Relaxed structures: I41md NbAs(001) on Fd-3m Y2Ti2O7(110)

6 cells of NbAs(001) on 1 of Y2Ti2O7(110), with [010] along [1-10]; the film is strained by +3.2% and −2.7% in the plane and +0.0% along its normal. The learned potential PET-MAD placed the film on the substrate, for up to three pairs of terminations. DFT then relaxed up to 6 Å on each side of the interface, with the rest of the substrate held and the rest of the film rigid, and the same atoms of each slab alone.

The interface (24 As, 24 Nb, 84 O, 24 Ti and 24 Y atoms), relaxed in r2SCAN+rVV10:
180
Lattice="7.1271 0 0 0 10.0793 0 0 0 48" pbc="T T F"
O 2 2.576 7.39
O 5.124 2.575 7.387
Ti 3.562 3.559 7.743
Y 7.125 4.025 7.707
O 2.16 5.068 7.924
O 4.972 5.071 7.925
O 0.002 5.932 9.01
O 3.562 0.152 9.331
O 3.564 7.019 9.322
O 0 9.928 9.282
Y 1.793 1.359 9.365
Y 5.333 1.358 9.365
O 7.126 2.785 9.403
Ti 1.869 6.147 9.415
Ti 5.257 6.149 9.414
O 3.563 3.017 9.459
O 1.45 7.645 10.676
O 5.677 7.645 10.676
O 2 5.03 10.846
O 5.125 5.031 10.845
Ti 0 8.946 10.845
Y 3.565 8.757 10.865
Ti 3.565 3.728 11.319
Y 0.001 3.649 11.361
O 1.444 0.04 11.477
O 5.68 0.04 11.474
O 2.118 2.55 11.521
O 5.009 2.55 11.522
O 3.563 4.652 12.916
Y 5.402 6.449 12.921
Y 1.722 6.451 12.919
O 3.562 7.64 12.86
O 7.126 8.039 12.923
O 3.566 0.519 12.986
Ti 1.795 1.181 12.955
Ti 5.347 1.183 12.955
O 0 2.076 12.968
O 7.125 5.097 12.974
O 1.461 0 14.4
O 5.666 0 14.4
O 2.103 2.52 14.4
O 5.024 2.52 14.4
Y 0 3.78 14.721
Ti 3.564 3.78 14.721
Ti 0 8.819 14.721
Y 3.564 8.819 14.721
O 2.103 5.04 15.042
O 5.024 5.04 15.042
O 1.461 7.559 15.042
O 5.666 7.559 15.042
O 3.564 0 16.503
Y 1.782 1.26 16.503
Y 5.345 1.26 16.503
O 0 2.52 16.503
O 3.564 2.974 16.503
O 0 5.494 16.503
Ti 1.782 6.3 16.503
Ti 5.345 6.3 16.503
O 3.564 7.106 16.503
O 0 9.625 16.503
O 2.103 5.04 17.963
O 5.024 5.04 17.963
O 1.461 7.559 17.963
O 5.666 7.559 17.963
Y 0 3.78 18.284
Ti 3.564 3.78 18.284
Ti 0 8.819 18.284
Y 3.564 8.819 18.284
O 1.461 0 18.605
O 5.666 0 18.605
O 2.103 2.52 18.605
O 5.024 2.52 18.605
O 3.564 0.454 20.066
Ti 1.782 1.26 20.066
Ti 5.345 1.26 20.066
O 0 2.066 20.066
O 3.564 4.586 20.066
O 0 5.04 20.066
Y 1.782 6.3 20.066
Y 5.345 6.3 20.066
O 3.564 7.559 20.066
O 0 8.013 20.066
O 1.461 0 21.527
O 5.666 0 21.527
O 2.103 2.52 21.527
O 5.024 2.52 21.527
Y 0 3.78 21.848
Ti 3.564 3.78 21.848
Ti 0 8.819 21.848
Y 3.564 8.819 21.848
O 2.103 5.04 22.169
O 5.024 5.04 22.169
O 1.461 7.559 22.169
O 5.666 7.559 22.169
O 3.563 0.061 23.566
Y 1.807 1.351 23.591
Y 5.319 1.352 23.592
O 3.563 2.98 23.648
O 0 5.568 23.561
Ti 1.769 6.246 23.598
Ti 5.359 6.245 23.598
O 3.563 7.122 23.607
O 0 9.679 23.64
O 0 2.594 23.704
O 1.441 7.566 25.047
O 5.686 7.566 25.047
O 2.101 5.041 25.065
O 5.026 5.041 25.065
Y 3.563 8.73 25.214
Ti 0 8.755 25.369
O 1.562 0 25.698
O 5.565 0 25.698
Y 0 3.663 25.705
Ti 3.563 3.907 25.662
O 2.107 2.588 25.925
O 5.019 2.587 25.925
Ti 1.723 1.136 27.11
Ti 5.403 1.136 27.11
Y 1.776 6.364 27.057
Y 5.35 6.363 27.057
O 3.563 7.714 27.056
O 0 8.21 27.149
O 0 1.918 27.243
O 3.563 4.863 27.23
O 0 5.179 27.19
O 3.563 0.719 27.381
O 1.474 0.09 28.8
O 5.652 0.09 28.8
Y 3.563 8.988 28.808
O 1.654 7.542 29.039
O 5.472 7.543 29.039
Ti -0.001 8.748 29.086
Nb 1.72 0.636 30.828
Nb 5.406 0.636 30.828
Nb 1.898 3.78 30.996
Nb 5.227 3.78 30.995
Nb 1.738 7.129 30.967
Nb 5.388 7.128 30.966
As 3.563 8.915 31.735
As 7.126 2.216 31.836
As 7.126 5.417 31.762
As 3.562 5.53 31.824
As 7.126 8.917 31.785
As 3.563 2.106 31.868
Nb 3.563 0.471 33.795
Nb 7.126 0.485 33.779
Nb -0.001 3.836 33.82
Nb 3.563 3.836 33.817
Nb 3.563 7.204 33.773
Nb 7.126 7.21 33.755
As 1.774 8.876 34.748
As 5.351 8.875 34.748
As 1.783 2.15 34.773
As 5.343 2.15 34.773
As 1.777 5.536 34.757
As 5.348 5.536 34.757
Nb 3.563 2.164 36.692
Nb 7.126 2.164 36.692
Nb 3.563 5.524 36.692
Nb 7.126 5.524 36.692
Nb 3.563 8.884 36.692
Nb 7.126 8.884 36.692
As 1.781 0.484 37.682
As 5.345 0.484 37.682
As 1.781 3.844 37.682
As 5.345 3.844 37.682
As 1.781 7.203 37.682
As 5.345 7.203 37.682
Nb 1.782 2.164 39.704
Nb 5.345 2.164 39.704
Nb 1.782 5.524 39.704
Nb 5.345 5.524 39.704
Nb 1.782 8.883 39.704
Nb 5.345 8.883 39.704
As 3.56 0.485 40.615
As 7.124 0.485 40.615
As 3.56 3.845 40.615
As 7.124 3.845 40.615
As 3.56 7.205 40.615
As 7.124 7.205 40.615

The strained slab of I41md NbAs(001) alone (24 As and 24 Nb atoms), relaxed in r2SCAN+rVV10:
48
Lattice="7.1271 0 0 0 10.0793 0 0 0 23.04" pbc="T T F"
As 3.473 5.457 5.253
Nb 1.871 3.749 6.465
Nb 1.562 0.451 6.718
Nb 4.987 6.999 6.678
Nb 5.244 0.247 6.834
Nb 4.892 4.102 6.95
As 6.912 2.209 7.301
As 7.035 5.502 7.299
As 3.47 2.033 7.416
As 7.056 8.683 7.361
As 3.247 8.709 7.464
Nb 2.502 5.887 7.731
Nb 7.123 0.441 9.346
Nb 3.56 0.406 9.431
Nb 0.014 3.842 9.411
Nb 3.572 3.795 9.458
Nb 7.12 7.104 9.452
Nb 3.647 7.223 9.662
As 1.769 2.116 10.398
As 5.368 2.115 10.407
As 5.363 5.445 10.445
As 1.813 5.492 10.426
As 1.743 8.855 10.434
As 5.41 8.893 10.443
Nb 0.014 2.134 12.361
Nb 3.577 2.134 12.361
Nb 0.014 5.493 12.361
Nb 3.577 5.493 12.361
Nb 0.014 8.853 12.361
Nb 3.577 8.853 12.361
As 1.796 0.453 13.352
As 5.359 0.453 13.352
As 1.796 3.813 13.352
As 5.359 3.813 13.352
As 1.796 7.173 13.352
As 5.359 7.173 13.352
Nb 1.796 2.133 15.373
Nb 5.36 2.133 15.373
Nb 1.796 5.493 15.373
Nb 5.36 5.493 15.373
Nb 1.796 8.852 15.373
Nb 5.36 8.852 15.373
As 0.011 0.454 16.284
As 3.575 0.454 16.284
As 0.011 3.814 16.284
As 3.575 3.814 16.284
As 0.011 7.174 16.284
As 3.575 7.174 16.284
